Relaxed structures: Im-3m Na(111) on P63/mmc Hf2S(0001)

1 cell of Na(111) on 3 of Hf2S(0001), with [1-10] along [1-100]; the film is strained by −1.5% and −1.5% in the plane and +1.4% along its normal. The learned potential PET-MAD placed the film on the substrate, for up to three pairs of terminations. DFT then relaxed up to 6 Å on each side of the interface, with the rest of the substrate held and the rest of the film rigid, and the same atoms of each slab alone.

The interface (Hf12Na10S6), relaxed in r2SCAN+rVV10:
28
Lattice="0 5.8296 0 -5.0486 -2.9148 0 0 0 34.56" pbc="T T F"
Hf -3.365 -1.943 6.561
Hf -1.683 0.972 6.561
Hf 0 3.887 6.561
Hf -5.046 -0.972 8.866
Hf -3.363 1.942 8.866
Hf -1.68 4.857 8.866
S -3.366 -0.002 10.632
S -1.683 2.913 10.632
S 0 5.828 10.632
Hf -1.685 -0.972 12.41
Hf -3.368 1.944 12.409
Hf -0.002 1.943 12.408
Hf -3.369 -1.941 14.783
Hf -5.047 0.974 14.78
Hf -1.69 0.975 14.782
S -3.373 -0.001 16.437
S -0.017 0.005 16.43
S -1.681 2.929 16.426
Na -0.032 1.915 18.338
Na -3.359 1.985 18.261
Na -1.68 -0.967 18.375
Na -3.998 0.524 21.196
Na -2.326 3.428 21.865
Na -0.64 0.528 23.219
Na -4.003 0.529 24.485
Na -2.318 3.446 25.772
Na -0.63 0.536 26.772
Na -3.989 0.533 28.02

The strained slab of Im-3m Na(111) alone (Na10), relaxed in r2SCAN+rVV10:
10
Lattice="0 5.8296 0 -5.0486 -2.9148 0 0 0 24" pbc="T T F"
Na -3.987 0.589 6.641
Na -2.317 3.486 7.981
Na -0.641 0.554 8.893
Na -4.012 0.544 10.2
Na -2.329 3.458 11.512
Na -0.644 0.543 12.558
Na -4.007 0.544 13.823
Na -2.322 3.461 15.111
Na -0.634 0.552 16.11
Na -3.993 0.549 17.358

The interface (Hf12Na10S6), relaxed in r2SCAN+rVV10:
28
Lattice="0 5.8296 0 -5.0486 -2.9148 0 0 0 35.84" pbc="T T F"
S -3.368 -0.004 6.733
S -1.685 2.911 6.733
S -0.002 5.826 6.733
Hf -5.048 -0.974 8.268
Hf -3.365 1.94 8.268
Hf -1.682 4.855 8.268
Hf -3.366 -1.944 10.678
Hf -1.683 0.971 10.678
Hf 0 3.886 10.678
S -5.046 -2.912 12.44
S -3.367 -0.005 12.44
S -1.688 2.917 12.439
Hf -1.684 0.971 14.199
Hf -3.364 3.884 14.219
Hf 0 3.886 14.195
Hf -3.379 1.903 16.543
Hf -0.028 1.967 16.541
Hf -1.645 4.878 16.542
Na -3.376 -1.935 19.169
Na -1.685 0.972 19.486
Na -5.046 0.974 19.783
Na -3.26 3.825 22.287
Na -1.576 0.911 23.133
Na -4.941 0.918 24.392
Na -3.256 3.834 25.657
Na -1.571 0.921 26.945
Na -4.931 0.927 27.945
Na -3.242 3.838 29.193
